Relaxed structures from a DFT study of these cases:
- MoCl5 adsorbed on a full inhibitor layer of acetylacetone (enol) (bound by Hacac + OH* → C5H7O2* + H2O; 3.1 per nm²) on amorphous Ta2O5 with 4.7 OH per nm²
- the reaction MoCl5 → MoCl4* + Cl* at a full inhibitor layer of acetylacetone (enol) (bound by Hacac + OH* → C5H7O2* + H2O; 3.1 per nm²) on amorphous Ta2O5 with 4.7 OH per nm²
- the reaction O-H* + MoCl5 → O-MoCl4* + HCl at a full inhibitor layer of acetylacetone (enol) (bound by Hacac + OH* → C5H7O2* + H2O; 3.1 per nm²) on amorphous Ta2O5 with 4.7 OH per nm²
- the reaction [C5H7O2]* + MoCl5 → Cl* + [C5H7O2]MoCl4* at a full inhibitor layer of acetylacetone (enol) (bound by Hacac + OH* → C5H7O2* + H2O; 3.1 per nm²) on amorphous Ta2O5 with 4.7 OH per nm²
- MoCl5 adsorbed on a full inhibitor layer of acetylacetone (enol) (bound by Hacac + OH* → C5H7O2* + H2O; 3.1 per nm²), less one molecule per cell, on amorphous Ta2O5 with 4.7 OH per nm²
- the reaction MoCl5 → MoCl4* + Cl* at a full inhibitor layer of acetylacetone (enol) (bound by Hacac + OH* → C5H7O2* + H2O; 3.1 per nm²), less one molecule per cell, on amorphous Ta2O5 with 4.7 OH per nm²
- the reaction O-H* + MoCl5 → O-MoCl4* + HCl at a full inhibitor layer of acetylacetone (enol) (bound by Hacac + OH* → C5H7O2* + H2O; 3.1 per nm²), less one molecule per cell, on amorphous Ta2O5 with 4.7 OH per nm²
- the reaction [C5H7O2]* + MoCl5 → Cl* + [C5H7O2]MoCl4* at a full inhibitor layer of acetylacetone (enol) (bound by Hacac + OH* → C5H7O2* + H2O; 3.1 per nm²), less one molecule per cell, on amorphous Ta2O5 with 4.7 OH per nm²

They can include metastable forms and reference structures, such as a clean host or a free molecule. Learned potentials proposed many of the starting structures, and made any amorphous part.

A slab (C20Cl5H36MoO70Ta24, net moment 1 μB), relaxed in r2SCAN+rVV10 with the first 49 atoms held:
156
Lattice="11.1278 0 0 -0.443 11.4116 0 0 0 30" pbc="T T F"
H 3.724 9.519 6
H 2.882 7.387 6.176
O 2.842 9.295 6.318
O 2.924 6.495 6.567
H 0.595 9.244 6.573
H 1.854 0.684 7.546
O 0.745 9.534 7.479
H 6.773 5.905 7.679
O 9.882 7.999 7.74
O 7.698 6.181 7.752
O 4.599 10.291 7.785
O 2.536 0.328 8.125
O 4.84 5.154 8.054
Ta 2.679 9.712 8.248
Ta 3.183 6.081 8.387
O 7.596 0.341 8.471
O 9.711 10.951 8.577
H 5.228 4.593 8.747
O 1.61 5.16 8.701
O 10.525 2.332 8.774
O 10.202 5.142 8.752
Ta 9.133 6.652 8.841
O 3.209 7.957 8.753
Ta 5.841 0.005 9.033
O 1.934 2.64 8.963
Ta 10.502 9.309 9.037
O 4.866 1.625 9.154
Ta 9.224 1.087 9.33
Ta 0.371 3.85 9.551
O 7.918 2.576 9.663
O 1.227 9.525 9.707
Ta 3.028 1.444 9.814
O 8.508 8.423 9.819
O 3.427 10.754 9.916
O -0.254 7.551 10.129
O 3.652 5.793 10.381
O 8.093 5.995 10.474
O 5.946 4.169 10.618
O 5.814 10.594 10.649
Ta 7.89 4.029 10.814
O 9.86 3.814 10.904
O 9.649 0.663 11.041
O 5.704 8.032 10.97
O 10.435 9.963 11.014
O 1.763 1.004 11.234
O 3.557 2.826 11.165
O 1.224 3.877 11.188
Ta 7.494 7.897 11.373
O 2.809 8.551 11.393
Ta 4.345 4.619 11.552
Ta 0.818 8.439 11.567
Ta 4.321 9.607 11.669
Ta 0.238 0.014 12.19
O -0.075 2.03 12.52
O 7.766 9.418 12.463
O 7.977 3.501 12.563
O 1.37 6.789 12.567
Ta 1.947 2.712 12.689
O 1.002 9.985 12.701
O 3.709 11.12 12.657
O 10.326 8.057 12.808
O 5.371 5.561 12.882
Ta 10.013 3.568 12.99
O 2.94 4.589 12.966
O 9.924 5.43 12.967
O 7.716 6.853 13.033
O 4.797 8.87 13.398
O 3.601 2.262 13.592
O 1.576 0.87 13.678
O 9.763 11.079 13.708
O 0.756 3.928 13.773
Ta 1.792 5.779 14.074
Ta 9.692 6.933 14.129
Ta 8.282 10.101 14.155
O 6.765 11.263 14.245
Ta 3.361 0.477 14.29
Ta 6.521 5.919 14.333
O 9.305 3.135 14.692
O 3.012 7.063 14.738
O 0.172 6.446 15.001
O 8.739 8.47 14.979
O 3.092 10.072 14.991
O 6.371 4.189 15.105
O 8.349 5.693 15.202
Ta 4.178 8.545 15.201
O 5.667 7.131 15.39
O 4.99 0.851 15.459
O 2.437 4.411 15.664
H 1.086 8.574 15.707
Ta 6.625 0.311 16.005
H 0.042 0.418 15.983
O 2.47 1.241 15.978
Ta 8.041 3.771 15.984
O 5.627 9.702 16.181
O 8.194 10.834 16.168
O 7.467 1.989 16.333
H 10.034 1.589 16.596
H 1.093 10.092 16.572
C 1.019 9.009 16.701
C 3.015 4.213 16.778
C 10.55 0.664 16.851
H 6.235 9.255 16.85
O 3.324 8.428 17.041
C 2.837 1.661 17.137
O 9.679 4.075 17.14
H 0.054 8.774 17.145
C 9.127 10.998 17.125
H 4.682 5.438 17.206
H 3.152 6.302 17.201
C 3.117 2.978 17.466
C 3.624 5.373 17.486
C 2.142 8.537 17.574
H 0.061 0.84 17.712
O 7.177 4.55 17.652
H 3.255 11.272 17.876
H 0.722 5.392 17.977
O 7.3 8.742 17.974
O 6.491 0.147 18.086
C 2.97 0.614 18.192
C 9.162 10.231 18.235
H 2.021 0.084 18.307
C 9.923 4.609 18.294
H 3.508 3.089 18.469
H 0.709 3.724 18.521
H 3.591 5.258 18.568
C 8.324 9.097 18.572
C 0.229 4.695 18.664
C 7.575 5.051 18.769
C 1.878 8.262 18.899
H 9.941 10.47 18.947
C 8.924 5.08 19.123
H 3.267 1.017 19.155
H 6.285 6.628 19.214
H 0.848 8.392 19.206
H 9.464 7.496 19.309
Cl 8.52 1.92 19.555
H 5.631 5.044 19.597
C 6.537 5.643 19.628
H 0.372 5.04 19.686
O 4.013 7.682 19.72
C 8.832 8.285 19.728
Mo 6.625 0.561 19.786
C 2.796 7.896 19.928
H 9.189 5.458 20.098
H 8.008 7.828 20.273
Cl 5.484 2.449 20.369
H 9.438 8.88 20.409
Cl 4.394 10.775 20.627
H 6.863 5.78 20.654
H 4.761 7.637 20.88
Cl 7.449 10.765 21.238
C 2.253 7.787 21.326
H 1.168 7.855 21.355
H 2.589 6.857 21.787
H 2.68 8.591 21.932
Cl 5.531 7.633 22.089

A slab (C20Cl4H35MoO70Ta24, net moment 1 μB), relaxed in r2SCAN+rVV10 with the first 49 atoms held:
154
Lattice="11.1278 0 0 -0.443 11.4116 0 0 0 30" pbc="T T F"
H 3.724 9.519 6
H 2.882 7.387 6.176
O 2.842 9.295 6.318
O 2.924 6.495 6.567
H 0.595 9.244 6.573
H 1.854 0.684 7.546
O 0.745 9.534 7.479
H 6.773 5.905 7.679
O 9.882 7.999 7.74
O 7.698 6.181 7.752
O 4.599 10.291 7.785
O 2.536 0.328 8.125
O 4.84 5.154 8.054
Ta 2.679 9.712 8.248
Ta 3.183 6.081 8.387
O 7.596 0.341 8.471
O 9.711 10.951 8.577
H 5.228 4.593 8.747
O 1.61 5.16 8.701
O 10.525 2.332 8.774
O 10.202 5.142 8.752
Ta 9.133 6.652 8.841
O 3.209 7.957 8.753
Ta 5.841 0.005 9.033
O 1.934 2.64 8.963
Ta 10.502 9.309 9.037
O 4.866 1.625 9.154
Ta 9.224 1.087 9.33
Ta 0.371 3.85 9.551
O 7.918 2.576 9.663
O 1.227 9.525 9.707
Ta 3.028 1.444 9.814
O 8.508 8.423 9.819
O 3.427 10.754 9.916
O -0.254 7.551 10.129
O 3.652 5.793 10.381
O 8.093 5.995 10.474
O 5.946 4.169 10.618
O 5.814 10.594 10.649
Ta 7.89 4.029 10.814
O 9.86 3.814 10.904
O 9.649 0.663 11.041
O 5.704 8.032 10.97
O 10.435 9.963 11.014
O 1.763 1.004 11.234
O 3.557 2.826 11.165
O 1.224 3.877 11.188
Ta 7.494 7.897 11.373
O 2.809 8.551 11.393
Ta 4.344 4.618 11.552
Ta 0.821 8.44 11.563
Ta 4.323 9.608 11.673
Ta 0.243 0.016 12.185
O -0.08 2.032 12.524
O 7.764 9.424 12.457
O 7.975 3.501 12.564
O 1.362 6.785 12.557
Ta 1.945 2.716 12.693
O 1.003 9.987 12.698
O 3.706 11.132 12.65
O 10.323 8.058 12.803
O 5.376 5.549 12.888
Ta 10.007 3.569 12.995
O 2.937 4.591 12.963
O 9.919 5.43 12.974
O 7.716 6.857 13.036
O 4.803 8.885 13.393
O 3.597 2.268 13.596
O 1.575 0.873 13.678
O 9.772 11.076 13.704
O 0.752 3.931 13.775
Ta 1.79 5.785 14.067
Ta 9.691 6.942 14.127
Ta 8.285 10.111 14.144
O 6.783 11.308 14.225
Ta 3.36 0.474 14.284
Ta 6.523 5.92 14.337
O 9.288 3.145 14.701
O 3.02 7.065 14.71
O 0.173 6.459 14.999
O 8.741 8.483 14.975
O 3.088 10.075 14.986
O 6.368 4.198 15.135
O 8.349 5.699 15.213
Ta 4.175 8.545 15.21
O 5.001 0.852 15.449
O 5.673 7.142 15.381
O 2.437 4.416 15.666
H 0.061 0.49 15.947
H 1.019 8.463 15.898
Ta 6.64 0.322 15.982
O 2.48 1.24 15.981
Ta 8.039 3.783 16.003
O 8.219 10.874 16.142
O 5.667 9.721 16.155
O 7.463 2.002 16.372
H 10.045 1.646 16.573
H 1.133 10.054 16.62
C 10.569 0.724 16.818
C 3.038 4.215 16.766
H 6.274 9.261 16.811
C 1.05 8.988 16.852
O 3.365 8.423 17.004
C 2.866 1.661 17.133
H 3.253 6.31 17.138
C 9.163 11.042 17.086
O 9.683 4.057 17.161
H 4.739 5.373 17.253
H 0.121 8.815 17.39
C 3.15 2.979 17.454
C 3.665 5.369 17.469
H 0.085 0.896 17.677
O 7.19 4.563 17.695
C 2.228 8.542 17.656
O 7.411 8.715 17.89
H 3.282 11.262 17.856
H 0.729 5.368 18.048
O 6.524 0.119 18.104
C 3.016 0.615 18.188
C 9.231 10.249 18.175
H 2.064 0.096 18.326
C 9.939 4.548 18.331
H 3.562 3.092 18.449
H 0.737 3.667 18.472
C 8.449 9.066 18.46
H 3.568 5.285 18.55
C 0.249 4.619 18.689
C 7.602 5.028 18.823
H 10.017 10.481 18.881
H 9.713 7.473 19.023
C 2.119 8.285 18.99
H 3.34 1.018 19.141
C 8.95 5.004 19.18
H 6.336 6.639 19.286
H 1.137 8.421 19.431
O 4.343 7.653 19.497
C 9.052 8.188 19.523
Cl 8.597 1.804 19.735
H 0.4 4.894 19.731
H 5.657 5.078 19.656
C 6.581 5.649 19.689
Mo 6.669 0.495 19.796
C 3.2 7.879 19.873
H 8.275 7.636 20.042
H 9.232 5.367 20.156
H 9.645 8.76 20.234
Cl 5.558 2.44 20.304
H 6.921 5.758 20.716
Cl 4.414 10.823 20.747
Cl 7.468 10.49 21.115
C 2.822 7.724 21.331
H 2.077 6.93 21.443
H 2.37 8.643 21.711
H 3.705 7.482 21.918

A slab (C20H36O70Ta24), relaxed in r2SCAN+rVV10 with the first 49 atoms held:
150
Lattice="11.1278 0 0 -0.443 11.4116 0 0 0 30" pbc="T T F"
H 3.724 9.519 6
H 2.882 7.387 6.176
O 2.842 9.295 6.318
O 2.924 6.495 6.567
H 0.595 9.244 6.573
H 1.854 0.684 7.546
O 0.745 9.534 7.479
H 6.773 5.905 7.679
O 9.882 7.999 7.74
O 7.698 6.181 7.752
O 4.599 10.291 7.785
O 2.536 0.328 8.125
O 4.84 5.154 8.054
Ta 2.679 9.712 8.248
Ta 3.183 6.081 8.387
O 7.596 0.341 8.471
O 9.711 10.951 8.577
H 5.228 4.593 8.747
O 1.61 5.16 8.701
O 10.525 2.332 8.774
O 10.202 5.142 8.752
Ta 9.133 6.652 8.841
O 3.209 7.957 8.753
Ta 5.841 0.005 9.033
O 1.934 2.64 8.963
Ta 10.502 9.309 9.037
O 4.866 1.625 9.154
Ta 9.224 1.087 9.33
Ta 0.371 3.85 9.551
O 7.918 2.576 9.663
O 1.227 9.525 9.707
Ta 3.028 1.444 9.814
O 8.508 8.423 9.819
O 3.427 10.754 9.916
O -0.254 7.551 10.129
O 3.652 5.793 10.381
O 8.093 5.995 10.474
O 5.946 4.169 10.618
O 5.814 10.594 10.649
Ta 7.89 4.029 10.814
O 9.86 3.814 10.904
O 9.649 0.663 11.041
O 5.704 8.032 10.97
O 10.435 9.963 11.014
O 1.763 1.004 11.234
O 3.557 2.826 11.165
O 1.224 3.877 11.188
Ta 7.494 7.897 11.373
O 2.809 8.551 11.393
Ta 4.34 4.615 11.55
Ta 0.815 8.447 11.563
Ta 4.322 9.602 11.64
Ta 0.237 0.009 12.207
O -0.063 2.027 12.542
O 7.741 9.412 12.465
O 7.986 3.511 12.567
O 1.38 6.798 12.564
Ta 1.954 2.706 12.7
O 1.006 9.985 12.7
O 3.725 11.1 12.674
O 10.327 8.045 12.794
O 5.383 5.542 12.869
Ta 10.018 3.577 12.985
O 2.942 4.595 12.975
O 9.931 5.427 12.995
O 7.72 6.848 13.038
O 4.803 8.837 13.351
O 3.622 2.259 13.584
O 1.611 0.869 13.702
O 9.754 11.047 13.692
O 0.762 3.935 13.779
Ta 1.783 5.798 14.07
Ta 9.678 6.967 14.143
O 7.315 0.002 14.239
Ta 8.231 10.129 14.161
Ta 3.425 0.479 14.301
Ta 6.539 5.869 14.322
O 9.312 3.125 14.707
O 2.993 7.078 14.79
O 0.175 6.482 15.011
O 8.744 8.474 14.985
O 3.085 10.037 15.02
O 6.413 4.112 15.058
Ta 4.225 8.542 15.142
O 8.352 5.688 15.222
O 5.039 0.827 15.424
O 5.62 7.006 15.391
O 2.414 4.422 15.669
O 5.927 9.581 15.782
H 0.166 0.247 15.938
O 2.549 1.334 16.011
Ta 8.052 3.748 15.978
Ta 6.677 0.327 16.081
O 8.28 10.87 16.177
O 7.515 2.01 16.487
H 6.422 9.133 16.515
H 10.286 1.524 16.553
H 1.256 7.949 16.558
H 1.307 9.685 16.707
C 10.723 0.559 16.818
C 2.933 4.298 16.817
C 2.967 1.748 17.146
O 3.764 8.557 17.138
C 9.216 10.981 17.123
O 9.605 4.124 17.231
H 4.336 5.841 17.194
H 2.665 6.352 17.265
C 1.387 8.756 17.282
C 3.153 3.083 17.505
C 3.338 5.546 17.533
O 7.058 4.615 17.62
H 0.277 0.686 17.655
H 0.514 5.766 17.702
H 3.41 11.322 17.721
C 2.74 8.715 17.923
O 7.414 8.697 17.888
O 5.86 11.256 17.852
H 0.583 8.727 18.016
C 3.234 0.687 18.168
C 9.809 4.92 18.227
C 9.171 10.27 18.276
H 2.288 0.214 18.448
H 5.606 10.465 18.385
H 3.552 3.217 18.503
C 0.11 5.181 18.534
H 0.67 4.244 18.556
C 7.432 5.282 18.639
H 3.361 5.423 18.614
C 8.218 9.243 18.644
C 8.781 5.5 18.949
H 6.009 6.783 19.034
H 9.923 10.515 19.017
H 3.726 1.063 19.063
C 2.855 8.831 19.29
H 5.507 5.15 19.508
H 0.245 5.733 19.463
C 6.346 5.843 19.49
O 5.162 9.327 19.578
H 9.026 6.115 19.801
H 1.931 8.804 19.855
C 4.062 9 20.044
C 8.279 8.852 20.104
H 7.533 8.099 20.326
H 9.281 8.5 20.366
H 6.687 6.053 20.502
H 8.08 9.737 20.714
C 3.943 8.786 21.54
H 3.604 7.769 21.756
H 4.904 8.964 22.018
H 3.197 9.464 21.962

A slab (C20Cl5H36MoO70Ta24, net moment 1 μB), relaxed in r2SCAN+rVV10 with the first 49 atoms held:
156
Lattice="11.1278 0 0 -0.443 11.4116 0 0 0 30" pbc="T T F"
H 3.724 9.519 6
H 2.882 7.387 6.176
O 2.842 9.295 6.318
O 2.924 6.495 6.567
H 0.595 9.244 6.573
H 1.854 0.684 7.546
O 0.745 9.534 7.479
H 6.773 5.905 7.679
O 9.882 7.999 7.74
O 7.698 6.181 7.752
O 4.599 10.291 7.785
O 2.536 0.328 8.125
O 4.84 5.154 8.054
Ta 2.679 9.712 8.248
Ta 3.183 6.081 8.387
O 7.596 0.341 8.471
O 9.711 10.951 8.577
H 5.228 4.593 8.747
O 1.61 5.16 8.701
O 10.525 2.332 8.774
O 10.202 5.142 8.752
Ta 9.133 6.652 8.841
O 3.209 7.957 8.753
Ta 5.841 0.005 9.033
O 1.934 2.64 8.963
Ta 10.502 9.309 9.037
O 4.866 1.625 9.154
Ta 9.224 1.087 9.33
Ta 0.371 3.85 9.551
O 7.918 2.576 9.663
O 1.227 9.525 9.707
Ta 3.028 1.444 9.814
O 8.508 8.423 9.819
O 3.427 10.754 9.916
O -0.254 7.551 10.129
O 3.652 5.793 10.381
O 8.093 5.995 10.474
O 5.946 4.169 10.618
O 5.814 10.594 10.649
Ta 7.89 4.029 10.814
O 9.86 3.814 10.904
O 9.649 0.663 11.041
O 5.704 8.032 10.97
O 10.435 9.963 11.014
O 1.763 1.004 11.234
O 3.557 2.826 11.165
O 1.224 3.877 11.188
Ta 7.494 7.897 11.373
O 2.809 8.551 11.393
Ta 4.336 4.606 11.549
Ta 0.821 8.448 11.559
Ta 4.316 9.614 11.627
Ta 0.224 0 12.224
O -0.072 2.024 12.549
O 7.699 9.406 12.481
O 7.994 3.534 12.58
O 1.393 6.804 12.564
Ta 1.947 2.699 12.701
O 1.007 9.982 12.703
O 3.718 11.112 12.666
O 10.332 8.042 12.775
O 5.413 5.472 12.894
Ta 10.026 3.59 12.98
O 2.945 4.602 12.972
O 9.946 5.431 13.005
O 7.74 6.838 13.044
O 4.808 8.846 13.314
O 3.607 2.265 13.585
O 1.603 0.865 13.701
O 9.73 11.001 13.684
O 0.768 3.934 13.785
Ta 1.815 5.816 14.074
Ta 9.696 6.995 14.143
O 7.398 0.167 14.211
Ta 8.167 10.143 14.175
Ta 3.422 0.476 14.3
Ta 6.58 5.843 14.318
O 9.327 3.144 14.739
O 3.031 7.108 14.77
O 0.201 6.508 15.001
O 8.778 8.488 14.982
O 3.112 10.043 15.015
Ta 4.278 8.559 15.118
O 6.467 4.115 15.157
O 8.399 5.682 15.256
O 5.664 7.015 15.335
O 5.036 0.863 15.394
O 6.067 9.614 15.557
O 2.419 4.502 15.695
Ta 6.687 0.378 16.039
O 2.529 1.335 16.003
Ta 8.124 3.77 16.023
H 0.18 0.112 16.083
O 8.27 10.868 16.18
H 6.539 9.161 16.337
O 7.524 2.046 16.515
H 1.431 7.832 16.706
H 1.432 9.569 16.723
H 10.334 1.344 16.838
C 2.997 4.322 16.816
H 4.471 5.84 16.945
C 10.737 0.34 16.99
H 0.493 5.663 17.078
O 3.936 8.608 17.112
C 9.183 10.777 17.147
C 2.867 1.763 17.156
O 9.679 3.949 17.349
C 1.564 8.693 17.365
C 3.094 3.098 17.508
C 3.587 5.514 17.497
H 2.884 6.34 17.464
O 7.241 8.516 17.551
O 5.835 11.169 17.738
H 0.281 0.335 17.844
H 4.06 0.262 18.045
C 2.943 8.728 17.953
Cl 7.06 4.795 18.141
C 0.211 5.434 18.107
H 0.792 8.689 18.132
H 1.897 11.338 18.095
C 3.078 0.719 18.207
C 10.615 4.147 18.166
C 9.103 9.885 18.164
H 5.651 10.394 18.349
H 10.618 6.201 18.411
C 8.118 8.834 18.355
H 3.5 3.206 18.506
H 3.885 5.314 18.524
H 1.064 5.462 18.78
H 9.881 9.948 18.916
C 10.95 3.147 19.125
H 3.06 1.118 19.22
C 3.107 8.846 19.309
H 0.85 3.097 19.459
O 8.741 2.539 19.591
O 5.402 9.417 19.555
Cl 5.728 2.111 19.721
C 10.032 2.334 19.726
H 7.545 7.248 19.666
C 8.222 8.095 19.657
H 9.245 7.763 19.849
H 2.205 8.777 19.906
C 4.336 9.016 20.039
Mo 7.341 3.595 20.376
H 9.805 0.365 20.453
H 7.945 8.779 20.465
H 0.327 1.033 20.644
C 10.391 1.257 20.685
Cl 9.116 5.043 20.949
Cl 5.847 5.17 21.089
C 4.277 8.721 21.518
H 10.117 1.565 21.698
H 3.888 7.718 21.701
H 5.265 8.825 21.958
H 3.593 9.424 22.004
Cl 7.5 2.563 22.412

A slab (C15Cl5H30MoO69Ta24, net moment 1 μB), relaxed in r2SCAN+rVV10 with the first 49 atoms held:
144
Lattice="11.1278 0 0 -0.443 11.4116 0 0 0 30" pbc="T T F"
H 3.724 9.519 6
H 2.882 7.387 6.176
O 2.842 9.295 6.318
O 2.924 6.495 6.567
H 0.595 9.244 6.573
H 1.854 0.684 7.546
O 0.745 9.534 7.479
H 6.773 5.905 7.679
O 9.882 7.999 7.74
O 7.698 6.181 7.752
O 4.599 10.291 7.785
O 2.536 0.328 8.125
O 4.84 5.154 8.054
Ta 2.679 9.712 8.248
Ta 3.183 6.081 8.387
O 7.596 0.341 8.471
O 9.711 10.951 8.577
H 5.228 4.593 8.747
O 1.61 5.16 8.701
O 10.525 2.332 8.774
O 10.202 5.142 8.752
Ta 9.133 6.652 8.841
O 3.209 7.957 8.753
Ta 5.841 0.005 9.033
O 1.934 2.64 8.963
Ta 10.502 9.309 9.037
O 4.866 1.625 9.154
Ta 9.224 1.087 9.33
Ta 0.371 3.85 9.551
O 7.918 2.576 9.663
O 1.227 9.525 9.707
Ta 3.028 1.444 9.814
O 8.508 8.423 9.819
O 3.427 10.754 9.916
O -0.254 7.551 10.129
O 3.652 5.793 10.381
O 8.093 5.995 10.474
O 5.946 4.169 10.618
O 5.814 10.594 10.649
Ta 7.89 4.029 10.814
O 9.86 3.814 10.904
O 9.649 0.663 11.041
O 5.704 8.032 10.97
O 10.435 9.963 11.014
O 1.763 1.004 11.234
O 3.557 2.826 11.165
O 1.224 3.877 11.188
Ta 7.494 7.897 11.373
O 2.809 8.551 11.393
Ta 4.347 4.619 11.551
Ta 0.814 8.441 11.562
Ta 4.314 9.627 11.65
Ta 0.241 0.008 12.203
O -0.073 2.021 12.526
O 1.358 6.77 12.543
O 7.74 9.393 12.499
O 7.978 3.495 12.56
Ta 1.957 2.694 12.692
O 1.004 9.984 12.692
O 3.723 11.127 12.66
O 10.324 8.05 12.795
O 5.372 5.554 12.885
Ta 10.009 3.552 12.986
O 2.941 4.577 12.963
O 9.95 5.41 12.965
O 7.724 6.832 13.022
O 4.819 8.905 13.391
O 3.615 2.262 13.596
O 1.602 0.875 13.682
O 9.781 11.069 13.724
O 0.758 3.908 13.782
Ta 1.771 5.758 14.04
Ta 9.7 6.92 14.121
Ta 8.31 10.084 14.187
Ta 3.394 0.483 14.318
Ta 6.525 5.925 14.332
O 6.83 11.306 14.282
O 9.272 3.123 14.689
O 3.016 7.019 14.689
O 2.947 10.023 14.924
O 0.179 6.45 15.013
O 8.768 8.427 14.989
O 6.375 4.187 15.109
Ta 4.103 8.55 15.12
O 8.356 5.686 15.188
O 5.653 7.151 15.358
O 5.024 0.775 15.468
O 2.45 4.387 15.673
O 2.516 1.259 16.016
Ta 8.033 3.756 15.984
Ta 6.692 0.274 16.061
O 5.434 9.736 16.248
O 8.112 10.636 16.169
O 7.429 2.003 16.411
C 3.065 4.219 16.767
H 0.941 9.637 16.811
H 0.728 7.9 16.862
H 8.393 10.094 16.919
O 3.306 8.407 16.963
C 2.978 1.674 17.141
O 9.66 4.108 17.14
H 3.127 6.313 17.143
H 4.691 5.513 17.16
H 5.344 9.384 17.174
C 3.252 2.996 17.458
C 3.642 5.415 17.453
H 0.794 5.469 17.453
C 1.02 8.762 17.467
O 7.189 4.774 17.593
H 3.326 11.203 17.718
C 2.443 8.637 17.897
C 9.975 4.983 18.033
O 6.833 0.031 18.149
C 3.213 0.614 18.171
Cl 9.926 1.075 18.197
C 0.294 5.08 18.343
H 0.342 8.884 18.311
H 3.709 3.122 18.432
H 2.244 0.208 18.478
H 0.7 4.08 18.518
H 3.612 5.315 18.537
C 7.661 5.559 18.49
H 5.914 10.663 18.511
C 9.028 5.766 18.675
H 6.152 7.003 18.779
O 5.157 9.065 18.84
H 3.742 0.978 19.05
H 0.496 5.731 19.191
C 2.842 8.721 19.211
Cl 8.452 9.62 19.334
C 6.665 6.231 19.361
H 9.35 6.461 19.436
C 4.21 8.766 19.608
Mo 8.269 0.456 19.683
Cl 7.411 2.574 19.731
H 5.918 5.505 19.684
H 2.083 8.731 19.982
H 7.131 6.709 20.22
C 4.514 8.42 21.04
H 4.181 7.398 21.243
H 5.576 8.515 21.241
Cl 6.175 11.215 21.174
Cl 9.726 0.767 21.415
H 3.958 9.073 21.716

A slab (C15Cl5H30MoO69Ta24, net moment 1 μB), relaxed in r2SCAN+rVV10 with the first 49 atoms held:
144
Lattice="11.1278 0 0 -0.443 11.4116 0 0 0 30" pbc="T T F"
H 3.724 9.519 6
H 2.882 7.387 6.176
O 2.842 9.295 6.318
O 2.924 6.495 6.567
H 0.595 9.244 6.573
H 1.854 0.684 7.546
O 0.745 9.534 7.479
H 6.773 5.905 7.679
O 9.882 7.999 7.74
O 7.698 6.181 7.752
O 4.599 10.291 7.785
O 2.536 0.328 8.125
O 4.84 5.154 8.054
Ta 2.679 9.712 8.248
Ta 3.183 6.081 8.387
O 7.596 0.341 8.471
O 9.711 10.951 8.577
H 5.228 4.593 8.747
O 1.61 5.16 8.701
O 10.525 2.332 8.774
O 10.202 5.142 8.752
Ta 9.133 6.652 8.841
O 3.209 7.957 8.753
Ta 5.841 0.005 9.033
O 1.934 2.64 8.963
Ta 10.502 9.309 9.037
O 4.866 1.625 9.154
Ta 9.224 1.087 9.33
Ta 0.371 3.85 9.551
O 7.918 2.576 9.663
O 1.227 9.525 9.707
Ta 3.028 1.444 9.814
O 8.508 8.423 9.819
O 3.427 10.754 9.916
O -0.254 7.551 10.129
O 3.652 5.793 10.381
O 8.093 5.995 10.474
O 5.946 4.169 10.618
O 5.814 10.594 10.649
Ta 7.89 4.029 10.814
O 9.86 3.814 10.904
O 9.649 0.663 11.041
O 5.704 8.032 10.97
O 10.435 9.963 11.014
O 1.763 1.004 11.234
O 3.557 2.826 11.165
O 1.224 3.877 11.188
Ta 7.494 7.897 11.373
O 2.809 8.551 11.393
Ta 4.351 4.616 11.55
Ta 0.815 8.466 11.578
Ta 4.323 9.619 11.646
Ta 0.243 0.032 12.195
O 7.694 9.468 12.413
O -0.075 2.035 12.516
O 7.99 3.56 12.574
O 1.267 6.831 12.602
O 3.698 11.135 12.617
Ta 1.966 2.698 12.695
O 1.025 9.998 12.679
O 2.935 4.611 12.941
O 5.408 5.499 12.897
Ta 10.05 3.59 12.974
O 9.993 5.473 12.966
O 10.162 8.224 12.963
O 7.728 6.89 13.057
O 4.854 8.96 13.385
O 3.609 2.287 13.609
O 1.614 0.893 13.666
O 9.878 11.079 13.749
O 0.779 3.919 13.785
Ta 8.557 9.822 14.048
Ta 1.818 5.776 14.063
Ta 9.759 6.87 14.235
Ta 3.413 0.465 14.282
Ta 6.567 5.899 14.334
O 3.091 7.025 14.599
O 9.323 3.134 14.65
O 2.957 10.016 14.938
O 7.34 10.862 14.937
O 0.241 6.419 15.095
Ta 4.146 8.574 15.131
O 5.17 0.712 15.215
O 6.435 4.182 15.182
O 8.402 5.692 15.208
O 8.883 8.397 15.215
O 5.709 7.165 15.301
O 2.523 4.441 15.662
O 2.626 1.195 16.008
Ta 8.092 3.671 16.003
Ta 6.566 0.251 16.312
O 7.566 1.908 16.328
O 5.382 9.683 16.327
H 4.223 6.082 16.615
C 3.234 4.195 16.691
O 3.362 8.209 16.926
O 9.81 4.032 17.048
H 0.961 9.265 16.979
C 2.924 1.665 17.162
Cl 10.312 11.344 17.165
C 3.998 5.308 17.331
H 0.819 7.544 17.256
H 5.35 9.268 17.263
C 3.305 2.98 17.406
H 7.548 9.651 17.396
H 0.946 5.177 17.526
O 7.536 10.597 17.618
O 7.341 4.468 17.74
C 1.161 8.477 17.712
H 4.921 4.934 17.767
O 5.776 0.553 18.012
C 2.622 8.421 17.965
H 2.841 11.16 18.013
C 10.13 4.662 18.122
H 3.396 5.756 18.129
C 2.841 0.702 18.296
H 3.759 3.107 18.382
C 0.455 4.746 18.401
H 1.782 0.522 18.499
H 0.857 3.735 18.513
H 0.598 8.677 18.619
O 5.462 8.662 18.68
C 7.826 5.079 18.766
H 6.14 0.261 18.857
Cl 9.081 8.557 18.884
C 9.19 5.217 18.979
Mo 8.967 10.893 19.004
H 3.317 1.076 19.199
Cl 8.826 1.724 19.195
H 6.394 6.536 19.235
C 3.153 8.543 19.227
H 0.672 5.336 19.289
C 4.549 8.526 19.523
C 6.84 5.657 19.712
H 6.043 4.939 19.911
H 9.529 5.742 19.859
H 2.46 8.609 20.056
Cl -0.323 11.011 20.377
H 7.31 5.97 20.642
Cl 7.42 10.603 20.732
C 4.921 8.331 20.97
H 5.994 8.198 21.072
H 4.38 7.485 21.397
H 4.627 9.218 21.539
